Relaxed structures from a DFT study of C2H4 adsorbed on Ir(211)

They can include metastable forms and reference structures, such as a clean host or a free molecule. Learned potentials proposed many of the starting structures, and made any amorphous part.

A slab (C2H4Ir72), relaxed in rev-vdW-DF2 with the first 36 atoms held:
78
Lattice="10.5678 0 0 -2.1136 10.3543 0 0 0 25" pbc="T T F"
Ir 9.511 0.863 6
Ir 7.397 2.589 6
Ir 5.284 4.314 6
Ir 3.17 6.04 6
Ir 1.057 7.766 6
Ir -1.057 9.492 6
Ir 3.523 0 6.788
Ir 1.409 1.726 6.788
Ir -0.705 3.451 6.788
Ir 7.75 5.177 6.788
Ir 5.636 6.903 6.788
Ir 3.523 8.629 6.788
Ir 5.988 0.863 7.575
Ir 3.875 2.589 7.575
Ir 1.761 4.314 7.575
Ir -0.352 6.04 7.575
Ir 8.102 7.766 7.575
Ir 5.988 9.492 7.575
Ir 0 0 8.363
Ir 8.454 1.726 8.363
Ir 6.341 3.451 8.363
Ir 4.227 5.177 8.363
Ir 2.114 6.903 8.363
Ir 0 8.629 8.363
Ir 2.466 0.863 9.151
Ir 0.352 2.589 9.151
Ir 8.806 4.314 9.151
Ir 6.693 6.04 9.151
Ir 4.579 7.766 9.151
Ir 2.466 9.492 9.151
Ir 7.045 0 9.938
Ir 4.932 1.726 9.938
Ir 2.818 3.451 9.938
Ir 0.705 5.177 9.938
Ir -1.409 6.903 9.938
Ir 7.045 8.629 9.938
Ir 9.496 0.845 10.722
Ir 7.381 2.571 10.719
Ir 5.271 4.293 10.72
Ir 3.155 6.021 10.717
Ir 1.038 7.749 10.72
Ir -1.071 9.472 10.719
Ir 1.391 1.699 11.455
Ir 9.841 3.428 11.455
Ir 7.732 5.151 11.457
Ir 5.615 6.875 11.456
Ir 3.499 8.603 11.456
Ir 1.387 10.332 11.457
Ir 5.991 0.868 12.256
Ir 3.877 2.603 12.267
Ir 1.771 4.327 12.253
Ir -0.338 6.045 12.267
Ir 8.107 7.77 12.256
Ir 5.994 9.498 12.254
Ir 0.002 -0.001 13.148
Ir 8.453 1.728 13.148
Ir 6.339 3.45 13.148
Ir 4.227 5.176 13.133
Ir 2.112 6.903 13.133
Ir -0.001 8.626 13.148
Ir 2.46 0.848 13.784
Ir 0.334 2.566 13.772
Ir 8.793 4.306 13.784
Ir 6.677 6.025 13.776
Ir 4.57 7.755 13.774
Ir 2.454 9.472 13.776
Ir 4.889 1.639 14.5
Ir 2.735 3.381 14.541
Ir 0.652 5.081 14.541
Ir 9.083 6.843 14.5
Ir 6.983 8.554 14.501
Ir 4.871 10.279 14.501
C 2.814 4.429 16.377
H 3.804 4.902 16.432
C 1.663 5.369 16.377
H 1.932 6.434 16.43
H 2.723 3.596 17.094
H 0.866 5.116 17.094

A slab (C2H4Ir72), relaxed in rev-vdW-DF2 with the first 36 atoms held:
78
Lattice="10.5678 0 0 -2.1136 10.3543 0 0 0 25" pbc="T T F"
Ir 9.511 0.863 6
Ir 7.397 2.589 6
Ir 5.284 4.314 6
Ir 3.17 6.04 6
Ir 1.057 7.766 6
Ir -1.057 9.492 6
Ir 3.523 0 6.788
Ir 1.409 1.726 6.788
Ir -0.705 3.451 6.788
Ir 7.75 5.177 6.788
Ir 5.636 6.903 6.788
Ir 3.523 8.629 6.788
Ir 5.988 0.863 7.575
Ir 3.875 2.589 7.575
Ir 1.761 4.314 7.575
Ir -0.352 6.04 7.575
Ir 8.102 7.766 7.575
Ir 5.988 9.492 7.575
Ir 0 0 8.363
Ir 8.454 1.726 8.363
Ir 6.341 3.451 8.363
Ir 4.227 5.177 8.363
Ir 2.114 6.903 8.363
Ir 0 8.629 8.363
Ir 2.466 0.863 9.151
Ir 0.352 2.589 9.151
Ir 8.806 4.314 9.151
Ir 6.693 6.04 9.151
Ir 4.579 7.766 9.151
Ir 2.466 9.492 9.151
Ir 7.045 0 9.938
Ir 4.932 1.726 9.938
Ir 2.818 3.451 9.938
Ir 0.705 5.177 9.938
Ir -1.409 6.903 9.938
Ir 7.045 8.629 9.938
Ir 9.494 0.842 10.719
Ir 7.385 2.565 10.72
Ir 5.269 4.297 10.716
Ir 3.151 6.02 10.715
Ir 1.042 7.745 10.719
Ir -1.071 9.473 10.717
Ir 1.392 1.7 11.456
Ir 9.848 3.425 11.454
Ir 7.73 5.15 11.457
Ir 5.617 6.88 11.454
Ir 3.502 8.608 11.456
Ir 1.392 10.33 11.459
Ir 5.971 0.886 12.289
Ir 3.879 2.591 12.255
Ir 1.792 4.3 12.291
Ir -0.338 6.042 12.259
Ir 8.113 7.772 12.254
Ir 5.984 9.507 12.264
Ir 6.343 3.458 13.123
Ir 4.241 5.183 13.13
Ir 2.118 6.901 13.143
Ir 0.004 -0.001 13.151
Ir 8.454 1.729 13.15
Ir 0.002 8.629 13.152
Ir 2.449 0.839 13.77
Ir 0.326 2.566 13.771
Ir 8.796 4.305 13.776
Ir 6.691 6.035 13.775
Ir 4.575 7.745 13.776
Ir 2.457 9.458 13.771
Ir 2.741 3.43 14.54
Ir 0.636 5.098 14.499
Ir 9.107 6.829 14.503
Ir 6.989 8.559 14.499
Ir 4.885 10.257 14.5
Ir 4.914 1.663 14.578
C 4.228 2.91 16.242
H 4.874 3.771 16.432
H 3.119 3.134 16.464
C 4.653 1.597 16.68
H 3.9 0.86 16.97
H 5.596 1.526 17.229

A slab (C2H4Ir72), relaxed in rev-vdW-DF2 with the first 36 atoms held:
78
Lattice="10.5678 0 0 -2.1136 10.3543 0 0 0 25" pbc="T T F"
Ir 9.511 0.863 6
Ir 7.397 2.589 6
Ir 5.284 4.314 6
Ir 3.17 6.04 6
Ir 1.057 7.766 6
Ir -1.057 9.492 6
Ir 3.523 0 6.788
Ir 1.409 1.726 6.788
Ir -0.705 3.451 6.788
Ir 7.75 5.177 6.788
Ir 5.636 6.903 6.788
Ir 3.523 8.629 6.788
Ir 5.988 0.863 7.575
Ir 3.875 2.589 7.575
Ir 1.761 4.314 7.575
Ir -0.352 6.04 7.575
Ir 8.102 7.766 7.575
Ir 5.988 9.492 7.575
Ir 0 0 8.363
Ir 8.454 1.726 8.363
Ir 6.341 3.451 8.363
Ir 4.227 5.177 8.363
Ir 2.114 6.903 8.363
Ir 0 8.629 8.363
Ir 2.466 0.863 9.151
Ir 0.352 2.589 9.151
Ir 8.806 4.314 9.151
Ir 6.693 6.04 9.151
Ir 4.579 7.766 9.151
Ir 2.466 9.492 9.151
Ir 7.045 0 9.938
Ir 4.932 1.726 9.938
Ir 2.818 3.451 9.938
Ir 0.705 5.177 9.938
Ir -1.409 6.903 9.938
Ir 7.045 8.629 9.938
Ir 9.494 0.844 10.719
Ir 7.383 2.566 10.718
Ir 5.272 4.296 10.72
Ir 3.151 6.021 10.718
Ir 1.041 7.745 10.715
Ir -1.072 9.473 10.719
Ir 1.391 1.7 11.457
Ir 9.846 3.426 11.454
Ir 7.733 5.152 11.457
Ir 5.615 6.878 11.455
Ir 3.502 8.607 11.452
Ir 1.388 10.33 11.456
Ir 5.97 0.887 12.284
Ir 3.88 2.6 12.262
Ir 1.785 4.303 12.28
Ir -0.339 6.039 12.257
Ir 8.105 7.776 12.254
Ir 5.99 9.506 12.259
Ir 8.46 1.731 13.148
Ir 6.349 3.463 13.138
Ir 4.228 5.18 13.125
Ir 2.117 6.909 13.148
Ir -0.002 8.622 13.148
Ir 10.566 0 13.152
Ir 2.44 0.826 13.768
Ir 0.337 2.574 13.776
Ir 8.798 4.304 13.777
Ir 6.687 6.038 13.776
Ir 4.574 7.753 13.774
Ir 2.45 9.461 13.769
Ir 4.92 1.636 14.538
Ir 0.636 5.115 14.498
Ir 9.103 6.83 14.498
Ir 6.983 8.561 14.503
Ir 4.87 10.274 14.498
Ir 2.756 3.416 14.572
C 3.754 2.597 16.338
H 4.873 2.31 16.381
H 4.318 4.718 16.366
C 3.49 4.011 16.471
H 3.135 1.874 16.872
H 2.694 4.327 17.149

A slab (C2H4Ir72), relaxed in rev-vdW-DF2 with the first 36 atoms held:
78
Lattice="10.5678 0 0 -2.1136 10.3543 0 0 0 25" pbc="T T F"
Ir 9.511 0.863 6
Ir 7.397 2.589 6
Ir 5.284 4.314 6
Ir 3.17 6.04 6
Ir 1.057 7.766 6
Ir -1.057 9.492 6
Ir 3.523 0 6.788
Ir 1.409 1.726 6.788
Ir -0.705 3.451 6.788
Ir 7.75 5.177 6.788
Ir 5.636 6.903 6.788
Ir 3.523 8.629 6.788
Ir 5.988 0.863 7.575
Ir 3.875 2.589 7.575
Ir 1.761 4.314 7.575
Ir -0.352 6.04 7.575
Ir 8.102 7.766 7.575
Ir 5.988 9.492 7.575
Ir 0 0 8.363
Ir 8.454 1.726 8.363
Ir 6.341 3.451 8.363
Ir 4.227 5.177 8.363
Ir 2.114 6.903 8.363
Ir 0 8.629 8.363
Ir 2.466 0.863 9.151
Ir 0.352 2.589 9.151
Ir 8.806 4.314 9.151
Ir 6.693 6.04 9.151
Ir 4.579 7.766 9.151
Ir 2.466 9.492 9.151
Ir 7.045 0 9.938
Ir 4.932 1.726 9.938
Ir 2.818 3.451 9.938
Ir 0.705 5.177 9.938
Ir -1.409 6.903 9.938
Ir 7.045 8.629 9.938
Ir 9.498 0.845 10.719
Ir 7.383 2.572 10.719
Ir 5.269 4.296 10.715
Ir 3.155 6.018 10.723
Ir 1.038 7.746 10.723
Ir -1.072 9.473 10.715
Ir 1.388 1.704 11.457
Ir 9.844 3.427 11.46
Ir 7.733 5.152 11.457
Ir 5.617 6.877 11.453
Ir 3.503 8.605 11.451
Ir 1.388 10.33 11.453
Ir 5.998 0.866 12.252
Ir 3.875 2.6 12.255
Ir 1.747 4.331 12.285
Ir -0.333 6.03 12.285
Ir 8.113 7.768 12.254
Ir 5.99 9.501 12.252
Ir 6.336 3.449 13.142
Ir 4.226 5.18 13.15
Ir 2.12 6.911 13.127
Ir 0.003 8.628 13.149
Ir 8.453 10.349 13.142
Ir 8.454 1.726 13.15
Ir 2.453 0.839 13.774
Ir 0.344 2.561 13.776
Ir 8.782 4.301 13.776
Ir 6.673 6.022 13.774
Ir 4.567 7.757 13.774
Ir 2.46 9.477 13.774
Ir 4.871 1.649 14.496
Ir 2.789 3.347 14.491
Ir 9.063 6.854 14.491
Ir 6.982 8.554 14.496
Ir 4.87 10.279 14.504
Ir 0.671 5.136 14.577
C 1.309 5.921 16.478
H 2.389 5.792 16.591
H 0.958 6.949 16.595
C 0.429 4.831 16.719
H 0.826 3.86 17.021
H -0.603 5.015 17.024
